Relaxed surfaces of InSc6Hf2S9As3 (P-3m1)

Miller indices refer to the conventional cell with roughly a = 7.5 Å, c = 10.6 Å. A slab's termination, or an adsorbate's site, needn't be the most stable one. Unless it was free, the lattice is the bulk crystal's, which may come from another functional.

A (0001) slab (6 As, 4 Hf, 2 In, 18 S and 12 Sc atoms), relaxed in r2SCAN:
42
Lattice="7.5086 0 0 0 13.0053 0 0 0 25.6131" pbc="T T F"
In 0 0.016 7.873
S 0 2.15 9.835
S 3.754 2.134 9.85
S 1.846 5.393 9.815
S 5.663 5.393 9.815
S 0 8.699 9.819
S 3.754 8.731 9.813
S 1.882 11.924 9.832
S 5.626 11.924 9.832
Sc 3.754 4.308 11.08
Hf 0 4.365 11.107
Sc 1.863 7.589 11.052
Sc 5.646 7.589 11.052
Sc 0 10.805 11.139
Hf 3.754 10.808 11.14
Sc 1.909 1.102 11.17
Sc 5.599 1.102 11.17
As 1.877 3.251 12.807
As 5.631 3.251 12.807
As 0 6.524 12.777
S 3.754 6.509 12.776
As 1.877 9.754 12.807
As 5.631 9.754 12.807
S 0 12.999 12.837
As 3.754 12.984 12.836
Sc 1.845 5.4 14.443
Sc 5.664 5.4 14.443
Hf 3.754 2.138 14.506
Sc 0 2.194 14.533
Hf 0 8.7 14.473
Sc 3.754 8.703 14.474
Sc 1.891 11.918 14.561
Sc 5.617 11.918 14.561
S 1.908 1.11 15.798
S 5.6 1.11 15.798
S 0 4.369 15.763
S 3.754 4.353 15.778
S 1.872 7.584 15.781
S 5.637 7.584 15.781
S 0 10.777 15.8
S 3.754 10.809 15.794
In 3.754 6.487 17.74

A (01-13) slab (12 As, 8 Hf, 4 In, 36 S and 24 Sc atoms), relaxed in r2SCAN with the first 38 atoms held:
84
Lattice="7.5086 0 0 -3.7543 22.208 0 0 0 29.0422" pbc="T T F"
S 0 2.387 12.219
S 3.754 2.365 12.218
As 1.877 8.568 12.197
As 5.631 8.568 12.197
S 3.754 14.749 12.174
S 0 14.771 12.176
In 3.754 19.672 12.197
Sc -1.902 13.197 12.789
Sc 1.902 13.197 12.789
Hf 0 6.81 13.16
Sc 3.754 6.832 13.179
S -1.86 17.601 13.715
S 1.86 17.601 13.715
S 1.86 5.247 13.786
S 5.649 5.247 13.786
S 0 11.424 13.751
As 3.754 11.424 13.751
Hf 0 16.038 14.341
Sc 3.754 16.016 14.322
Sc 1.902 9.651 14.713
Sc 5.607 9.651 14.713
In 3.754 3.176 15.305
S 0 8.077 15.326
S 3.754 8.099 15.327
As -1.877 14.28 15.305
As 1.877 14.28 15.305
S 0 20.461 15.282
S 3.754 20.483 15.283
Sc -1.852 18.909 15.896
Sc 1.852 18.909 15.896
Sc 0 12.544 16.287
Hf 3.754 12.522 16.268
S 1.86 1.105 16.823
S 5.649 1.105 16.823
S 1.894 10.959 16.894
S 5.614 10.959 16.894
As 0 17.136 16.858
S 3.754 17.136 16.858
S 1.837 6.056 7.532
S 5.671 6.056 7.532
Hf 0 4.585 8.44
Sc 3.754 4.614 8.404
As 1.892 2.778 8.965
As 5.617 2.778 8.965
S 0 9.065 9.056
S 3.754 9.091 9.074
In 0 13.804 9.403
Sc 1.865 7.516 9.593
Sc 5.644 7.516 9.593
Sc 0 1.092 10.11
Hf 3.754 1.061 10.164
S -1.853 21.739 10.39
S 1.853 21.739 10.39
S -1.881 11.897 10.592
S 1.881 11.897 10.592
As 0 5.746 10.692
S 3.754 5.732 10.669
Sc 0 10.286 11.234
Hf 3.754 10.297 11.249
Sc 1.848 3.9 11.592
Sc 5.661 3.9 11.592
Sc 0 21.755 17.441
Hf 3.754 21.814 17.488
Sc -1.863 15.386 17.867
Sc 1.863 15.386 17.867
In 0 8.927 18.145
S 3.754 3.871 18.207
S 0 13.798 18.414
S 3.754 13.759 18.39
As -1.886 19.97 18.374
As 1.886 19.97 18.374
Sc 1.862 2.484 18.916
Sc 5.646 2.484 18.916
S 0 4.003 18.893
Hf 0 18.25 19.439
Sc 3.754 18.262 19.495
As 0 0.697 19.998
S 3.754 0.673 19.975
S -1.848 16.689 20.016
S 1.848 16.689 20.016
Sc -1.891 21.148 20.686
Sc 1.891 21.148 20.686
S 0 19.63 21.493
S 3.754 19.688 21.546

A (01-12) slab (9 As, 6 Hf, 3 In, 27 S and 18 Sc atoms), relaxed in r2SCAN with the first 25 atoms held:
63
Lattice="7.5086 0 0 0 16.7861 0 0 0 27.1589" pbc="T T F"
S 1.894 15.747 11.436
S 5.614 15.747 11.436
S 0 8.597 11.611
S 3.754 8.619 11.617
Sc 1.852 6.959 11.928
Sc 5.656 6.959 11.928
As 0 5.038 12.545
S 3.754 5.038 12.545
In 0 13.431 12.545
Sc 1.852 3.117 13.162
Sc 5.656 3.117 13.162
S 0 1.479 13.478
S 3.754 1.457 13.473
S 1.894 11.115 13.653
S 5.614 11.115 13.653
Sc 0 9.445 13.956
Hf 3.754 9.463 13.979
As 1.877 7.557 14.6
As 5.631 7.557 14.6
Hf 0 5.651 15.222
Sc 3.754 5.669 15.245
S 1.86 3.999 15.548
S 5.649 3.999 15.548
S 3.754 13.635 15.723
S 0 13.657 15.728
S 3.754 3.448 7.49
S 0 3.492 7.538
Sc 1.894 1.829 8.036
Sc 5.615 1.829 8.036
S 0 0.01 8.411
As 3.754 16.773 8.384
In 3.754 8.333 8.719
S 3.754 13.318 8.831
Sc 1.892 14.807 9.102
Sc 5.617 14.807 9.102
S 1.877 6.11 9.516
S 5.632 6.11 9.516
S 0 13.318 9.502
Hf 0 4.414 9.83
Sc 3.754 4.403 9.799
As 1.874 2.549 10.525
As 5.635 2.549 10.525
Sc 0 0.602 11.129
Hf 3.754 0.561 11.09
Sc 1.906 12.013 16.049
Sc 5.602 12.013 16.049
S 0 10.072 16.623
As 3.754 10.054 16.603
In 3.754 1.231 16.853
Sc 1.891 8.089 17.337
Sc 5.618 8.089 17.337
S 0 6.475 17.582
S 3.754 6.493 17.609
Hf 0 14.509 17.995
Sc 3.754 14.441 18.061
S 1.869 16.069 18.071
S 5.64 16.069 18.071
As 1.852 12.628 18.856
As 5.657 12.628 18.856
Hf 3.754 10.746 19.033
Sc 0 10.705 19.062
S 1.919 9.149 19.65
S 5.59 9.149 19.65

A (01-13) slab (12 As, 8 Hf, 4 In, 36 S and 24 Sc atoms), relaxed in r2SCAN with the first 48 atoms held:
84
Lattice="7.5086 0 0 -3.7543 22.208 0 0 0 30.5604" pbc="T T F"
S 1.86 6.177 12.126
S 5.649 6.177 12.126
S 0 0 12.161
As 3.754 0 12.161
S -1.894 16.031 12.197
S 1.894 16.031 12.197
Sc 3.754 4.592 12.733
Hf 0 4.614 12.752
Sc -1.852 20.435 13.123
Sc 1.852 20.435 13.123
As 1.877 2.856 13.715
As 5.631 2.856 13.715
S 0 9.037 13.693
S 3.754 9.059 13.694
In 0 13.96 13.715
S 0 18.883 13.738
S 3.754 18.861 13.736
Sc 1.852 7.485 14.307
Sc 5.656 7.485 14.307
Sc 0 1.12 14.698
Hf 3.754 1.098 14.678
S -1.894 11.889 15.233
S 1.894 11.889 15.233
As 0 5.712 15.269
S 3.754 5.712 15.269
S -1.86 21.743 15.305
S 1.86 21.743 15.305
Sc 0 10.304 15.84
Hf 3.754 10.326 15.859
Sc 1.852 3.939 16.231
Sc 5.656 3.939 16.231
S 0 2.387 16.845
S 3.754 2.365 16.844
As 1.877 8.568 16.823
As 5.631 8.568 16.823
S 3.754 14.749 16.8
S 0 14.771 16.801
In 3.754 19.672 16.823
Sc -1.902 13.197 17.414
Sc 1.902 13.197 17.414
Hf 0 6.81 17.786
Sc 3.754 6.832 17.805
S -1.86 17.601 18.341
S 1.86 17.601 18.341
S 1.86 5.247 18.412
S 5.649 5.247 18.412
S 0 11.424 18.376
As 3.754 11.424 18.376
In 0 2.178 7.823
S 1.882 0.318 9.021
S 5.627 0.318 9.021
Hf 0 20.985 9.957
Sc 3.754 21.027 9.953
S 0 3.309 10.508
S 3.754 3.311 10.543
As -1.885 19.21 10.468
As 1.885 19.21 10.468
In 3.754 8.192 11.002
Sc 1.91 1.788 11.193
Sc 5.599 1.788 11.193
Sc 0 17.545 11.706
Hf 3.754 17.504 11.762
Sc 3.754 16.043 18.958
Hf 0 16.102 19.014
Sc 1.891 9.672 19.394
Sc 5.618 9.672 19.394
S 3.754 20.355 19.61
S 0 8.063 19.903
S 3.754 8.107 19.931
As -1.87 14.263 19.891
As 1.87 14.263 19.891
Sc -1.867 18.989 20.419
Sc 1.867 18.989 20.419
S 0 20.482 20.399
Hf 3.754 12.543 20.961
Sc 0 12.554 21.014
S 1.907 10.99 21.539
S 5.602 10.99 21.539
As 0 17.202 21.504
S 3.754 17.192 21.488
Sc -1.862 15.447 22.203
Sc 1.862 15.447 22.203
S 3.754 13.935 23.007
S 0 13.993 23.061

A (01-11) slab (6 As, 4 Hf, 2 In, 18 S and 12 Sc atoms), relaxed in r2SCAN with the first 21 atoms held:
42
Lattice="7.5086 0 0 -3.7543 12.4467 0 0 0 23.9049" pbc="T T F"
S -1.86 10.474 10.298
S 1.86 10.474 10.298
Hf 0 12.141 10.536
As 1.877 1.699 10.579
As 5.631 1.699 10.579
Hf 0 3.703 10.622
Sc 3.754 3.693 10.595
In 3.754 7.922 10.579
Sc 3.754 12.151 10.564
S 1.86 5.369 10.86
S 5.649 5.369 10.86
S 0 12.157 13.045
S 3.754 12.176 13.057
Sc 1.852 1.38 13.299
Sc 5.656 1.38 13.299
As 0 3.397 13.351
S 3.754 3.397 13.351
Sc 1.852 5.414 13.403
Sc 5.656 5.414 13.403
S 0 7.065 13.646
S 3.754 7.084 13.658
S 0 9.113 7.012
S 3.754 8.833 7.709
S 0 0.046 7.783
As 3.754 0.035 7.781
Sc -1.871 10.384 7.788
Sc 1.871 10.384 7.788
Sc 1.898 1.894 8.001
Sc 5.611 1.894 8.001
S 3.754 3.596 8.097
S 0 3.615 8.159
S 1.843 1.517 15.878
S 5.666 1.517 15.878
Hf 0 3.237 15.862
Sc 3.754 3.189 15.859
Sc 0 7.038 16.115
Hf 3.754 7.124 16.076
In 0 10.771 16.121
As 1.904 5.071 16.293
As 5.604 5.071 16.293
S -1.884 8.578 16.666
S 1.884 8.578 16.666

A (03-32) slab (18 As, 12 Hf, 6 In, 54 S and 36 Sc atoms), relaxed in r2SCAN with the first 46 atoms held:
126
Lattice="7.5086 0 0 0 34.3929 0 0 0 27.8026" pbc="T T F"
Sc 1.852 14.266 11.756
Sc 5.656 14.266 11.756
Sc 0 33.656 12.046
Hf 3.754 33.651 12.017
S 0 15.856 12.261
S 3.754 15.873 12.276
As 1.877 1.229 12.383
As 5.631 1.229 12.383
S 0 20.979 12.489
S 3.754 20.995 12.504
Hf 0 3.2 12.748
Sc 3.754 3.195 12.719
Sc 1.902 22.586 13.009
Sc 5.607 22.586 13.009
S 1.86 4.807 13.252
S 5.649 4.807 13.252
In 3.754 7.371 13.386
S 0 24.568 13.386
As 3.754 24.568 13.386
S 1.86 9.936 13.52
S 5.649 9.936 13.52
Sc 1.902 26.55 13.762
Sc 5.607 26.55 13.762
Hf 0 11.543 14.023
Sc 3.754 11.547 14.052
S 3.754 28.14 14.268
S 0 28.157 14.283
As 1.877 13.513 14.389
As 5.631 13.513 14.389
S 0 33.279 14.51
S 3.754 33.263 14.495
Sc 0 15.479 14.726
Hf 3.754 15.484 14.755
Sc 1.852 0.477 15.016
Sc 5.656 0.477 15.016
S 1.894 17.091 15.258
S 5.614 17.091 15.258
As 0 2.459 15.392
S 3.754 2.459 15.392
In 0 19.655 15.392
S 1.894 22.22 15.526
S 5.614 22.22 15.526
Sc 1.852 4.441 15.769
Sc 5.656 4.441 15.769
Hf 3.754 23.826 16.03
Sc 0 23.831 16.059
S 1.929 7.706 7.222
S 5.58 7.706 7.222
Sc 0 8.959 8.07
Hf 3.754 8.957 8.087
S 3.754 31.212 8.149
As 1.882 11.048 8.28
As 5.627 11.048 8.28
S 0 31.011 8.482
Hf 0 12.779 8.977
Sc 3.754 12.81 8.985
Sc 1.915 32.45 9.025
Sc 5.594 32.45 9.025
S 1.848 14.506 9.223
S 5.661 14.506 9.223
As 3.754 0.097 9.334
S 1.869 19.964 9.292
S 5.64 19.964 9.292
S 0 0.098 9.384
In 3.754 17.661 9.452
Sc 1.892 1.888 9.876
Sc 5.616 1.888 9.876
Hf 0 21.306 10.092
Sc 3.754 21.395 10.068
As 1.852 23.371 10.216
As 5.656 23.371 10.216
S 3.754 3.541 10.256
S 0 3.557 10.313
S 3.754 8.606 10.538
S 0 8.623 10.558
Hf 3.754 25.114 10.922
Sc 0 25.158 10.936
In 0 29.673 10.92
Sc 1.841 10.219 10.969
Sc 5.667 10.219 10.969
S 1.911 26.812 11.189
S 5.598 26.812 11.189
As 0 12.227 11.443
S 3.754 12.239 11.443
S 1.905 32.058 11.531
S 5.604 32.058 11.531
S 0 6.038 16.239
S 3.754 6.069 16.266
As 1.879 25.813 16.328
As 5.63 25.813 16.328
S 0 11.228 16.528
S 3.754 11.245 16.571
Sc 3.754 27.8 16.747
Hf 0 27.808 16.772
Sc 1.905 12.934 16.901
Sc 5.604 12.934 16.901
S 1.849 29.405 17.255
S 5.659 29.405 17.255
S 0 14.705 17.425
As 3.754 14.72 17.444
S 1.842 0.233 17.594
S 5.667 0.233 17.594
Sc 1.887 16.792 17.749
Sc 5.622 16.792 17.749
Sc 3.754 1.872 17.839
Hf 0 1.915 17.853
In 3.754 31.724 17.892
S 0 18.305 18.085
S 0 23.531 18.531
S 3.754 23.514 18.477
As 1.908 3.677 18.557
As 5.6 3.677 18.557
Sc 0 5.628 18.674
Hf 3.754 5.729 18.655
S 3.754 17.939 18.707
Sc 1.863 25.187 18.847
Sc 5.645 25.187 18.847
In 0 9.224 19.339
As 0 26.969 19.436
S 3.754 26.973 19.375
S 1.876 7.087 19.459
S 5.633 7.087 19.459
Sc 1.832 29 19.756
Sc 5.676 29 19.756
S 3.754 30.433 20.322
S 0 30.25 20.637

A (03-32) slab (18 As, 12 Hf, 6 In, 54 S and 36 Sc atoms), relaxed in r2SCAN with the first 48 atoms held:
126
Lattice="7.5086 0 0 0 34.3929 0 0 0 27.9366" pbc="T T F"
S 1.894 32.045 11.647
S 5.614 32.045 11.647
Sc 1.852 14.266 11.89
Sc 5.656 14.266 11.89
Sc 0 33.656 12.18
Hf 3.754 33.651 12.151
S 0 15.856 12.395
S 3.754 15.873 12.41
As 1.877 1.229 12.517
As 5.631 1.229 12.517
S 0 20.979 12.623
S 3.754 20.995 12.638
Hf 0 3.2 12.882
Sc 3.754 3.195 12.853
Sc 1.902 22.586 13.143
Sc 5.607 22.586 13.143
S 1.86 4.807 13.386
S 5.649 4.807 13.386
In 3.754 7.371 13.52
S 0 24.568 13.52
As 3.754 24.568 13.52
S 1.86 9.936 13.654
S 5.649 9.936 13.654
Sc 1.902 26.55 13.896
Sc 5.607 26.55 13.896
Hf 0 11.543 14.157
Sc 3.754 11.547 14.186
S 3.754 28.14 14.402
S 0 28.157 14.417
As 1.877 13.513 14.523
As 5.631 13.513 14.523
S 0 33.279 14.644
S 3.754 33.263 14.629
Sc 0 15.479 14.86
Hf 3.754 15.484 14.889
Sc 1.852 0.477 15.15
Sc 5.656 0.477 15.15
S 1.894 17.091 15.392
S 5.614 17.091 15.392
As 0 2.459 15.526
S 3.754 2.459 15.526
In 0 19.655 15.526
S 1.894 22.22 15.66
S 5.614 22.22 15.66
Sc 1.852 4.441 15.903
Sc 5.656 4.441 15.903
Sc 0 23.831 16.193
Hf 3.754 23.826 16.164
S 1.875 7.649 7.413
S 5.633 7.649 7.413
In 0 5.525 7.55
Hf 3.754 8.999 8.24
Sc 0 9.095 8.223
S 3.754 31.185 8.275
As 1.909 11.042 8.356
As 5.6 11.042 8.356
S 0 31.008 8.579
Hf 0 12.793 9.089
Sc 3.754 12.841 9.101
Sc 1.918 32.437 9.149
Sc 5.59 32.437 9.149
S 1.839 14.484 9.32
S 5.669 14.484 9.32
As 3.754 0.08 9.436
S 1.873 19.98 9.403
S 5.635 19.98 9.403
S 0 0.089 9.498
In 3.754 17.816 9.479
Sc 1.898 1.852 10.016
Sc 5.611 1.852 10.016
Hf 0 21.329 10.232
Sc 3.754 21.421 10.208
As 1.848 23.372 10.348
As 5.66 23.372 10.348
S 3.754 3.531 10.351
S 0 3.559 10.394
S 3.754 8.627 10.622
S 0 8.645 10.653
In 0 29.707 11.032
Sc 1.845 10.244 11.144
Sc 5.663 10.244 11.144
Hf 3.754 25.125 11.061
Sc 0 25.167 11.075
S 1.912 26.808 11.314
S 5.596 26.808 11.314
As 0 12.223 11.538
S 3.754 12.225 11.535
S 0 6.039 16.31
S 3.754 6.076 16.325
As 1.881 25.808 16.455
As 5.628 25.808 16.455
S 0 11.215 16.596
S 3.754 11.225 16.656
Hf 0 27.819 16.911
Sc 3.754 27.808 16.885
Sc 1.898 12.887 17.04
Sc 5.611 12.887 17.04
S 1.849 29.406 17.374
S 5.66 29.406 17.374
S 0 14.677 17.538
As 3.754 14.688 17.544
S 1.848 0.212 17.698
S 5.66 0.212 17.698
Sc 1.882 16.761 17.887
Sc 5.627 16.761 17.887
Hf 0 1.932 17.996
Sc 3.754 1.9 17.983
In 3.754 31.831 17.987
S 0 18.269 18.229
As 1.883 3.675 18.639
As 5.626 3.675 18.639
S 3.754 23.517 18.606
S 0 23.533 18.661
Sc 0 5.763 18.798
Hf 3.754 5.772 18.782
S 3.754 17.881 18.86
Sc 1.862 25.196 18.978
Sc 5.647 25.196 18.978
S 3.754 26.978 19.499
S 1.928 7.04 19.616
S 5.581 7.04 19.616
As 0 26.977 19.563
Sc 1.837 29.023 19.881
Sc 5.671 29.023 19.881
S 3.754 30.454 20.428
S 0 30.258 20.765

A (02-21) slab (12 As, 8 Hf, 4 In, 36 S and 24 Sc atoms), relaxed in r2SCAN with the first 33 atoms held:
84
Lattice="7.5086 0 0 -3.7543 22.1998 0 0 0 27.0982" pbc="T T F"
Sc 1.852 10.112 11.609
Sc 5.656 10.112 11.609
Hf 0 21.222 11.621
Sc 3.754 21.225 11.65
As 1.877 0.952 12.163
As 5.631 0.952 12.163
As 0 12.052 12.163
S 3.754 12.052 12.163
Hf 0 2.882 12.705
Sc 3.754 2.88 12.676
Sc -1.852 13.992 12.717
Sc 1.852 13.992 12.717
S 1.86 4.437 13.352
S 5.649 4.437 13.352
S 0 15.53 13.364
S 3.754 15.545 13.381
In 3.754 6.978 13.717
S 1.86 9.52 14.083
S 5.649 9.52 14.083
S 0 20.611 14.054
S 3.754 20.626 14.07
Hf 0 11.075 14.729
Sc -1.902 22.165 14.718
Sc 1.902 22.165 14.718
Sc 3.754 11.077 14.759
As 0 1.905 15.272
S 3.754 1.905 15.272
As -1.877 13.005 15.272
As 1.877 13.005 15.272
Sc 1.852 3.845 15.826
Sc 5.656 3.845 15.826
Sc 0 14.932 15.785
Hf 3.754 14.934 15.814
In 0 5.729 7.537
S 0 19.112 7.546
S 1.875 7.832 7.666
S 5.634 7.832 7.666
S 3.754 18.925 7.817
Sc -1.831 20.296 8.518
Sc 1.831 20.296 8.518
Hf 3.754 9.108 8.608
Sc 0 9.205 8.605
As 1.909 11.131 8.9
As 5.6 11.131 8.9
As 3.754 0.094 8.985
S 0 0.089 9.057
Sc 1.896 1.804 9.73
Sc 5.613 1.804 9.73
Hf 0 12.825 9.765
Sc 3.754 12.865 9.783
In 3.754 17.434 10.128
S 3.754 3.441 10.217
S -1.841 14.471 10.171
S 1.841 14.471 10.171
S 0 3.461 10.261
S 3.754 8.537 10.952
S 0 8.565 10.988
S -1.849 19.675 10.97
S 1.849 19.675 10.97
S 0 5.398 16.379
S 3.754 5.433 16.397
S -1.906 16.475 16.436
S 1.906 16.475 16.436
S 0 10.501 17.121
S 3.754 10.511 17.179
S -1.907 21.666 17.228
S 1.907 21.666 17.228
In 0 18.844 17.258
Sc 3.754 1.121 17.667
Hf 0 1.154 17.683
Sc -1.893 12.125 17.71
Sc 1.893 12.125 17.71
S 0 13.862 18.356
As 3.754 13.858 18.411
As 1.883 2.83 18.482
As 5.626 2.83 18.482
Sc 0 4.894 18.833
Hf 3.754 4.904 18.817
Sc -1.913 15.869 18.898
Sc 1.913 15.869 18.898
S 0 17.252 19.564
S 1.928 6.09 19.763
S 5.581 6.09 19.763
S 3.754 17.017 19.883

A (10-10) slab (6 As, 4 Hf, 2 In, 18 S and 12 Sc atoms), relaxed in r2SCAN with the first 21 atoms held:
42
Lattice="7.5086 0 0 0 10.6131 0 0 0 29.099" pbc="T T F"
S 1.86 2.983 11.815
S 5.649 2.983 11.815
Sc 1.852 8.921 11.811
Sc 5.656 8.921 11.811
As 0 0 12.909
S 3.754 0 12.909
In 3.754 5.307 12.909
Sc 1.852 1.693 14.007
Sc 5.656 1.693 14.007
S 1.86 7.63 14.003
S 5.649 7.63 14.003
S 0 2.974 15.076
S 3.754 2.983 15.096
Hf 0 8.927 15.076
Sc 3.754 8.921 15.105
As 1.877 0 16.16
As 5.631 0 16.16
Sc 0 1.693 17.215
Hf 3.754 1.686 17.244
S 0 7.63 17.224
S 3.754 7.639 17.244
S 1.929 8.059 7.368
S 5.58 8.059 7.368
Sc 0 8.899 8.614
Hf 3.754 8.894 8.629
As 1.877 0.139 9.599
As 5.632 0.139 9.599
S 0 7.637 10.785
S 3.754 7.622 10.753
Hf 0 1.478 10.857
Sc 3.754 1.501 10.878
Sc 1.886 9.035 18.214
Sc 5.622 9.035 18.214
S 1.901 2.973 18.34
S 5.608 2.973 18.34
S 0 10.504 19.361
As 3.754 10.475 19.415
In 0 4.774 19.984
Sc 1.933 1.605 20.472
Sc 5.576 1.605 20.472
S 0 2.667 21.6
S 3.754 2.493 21.726
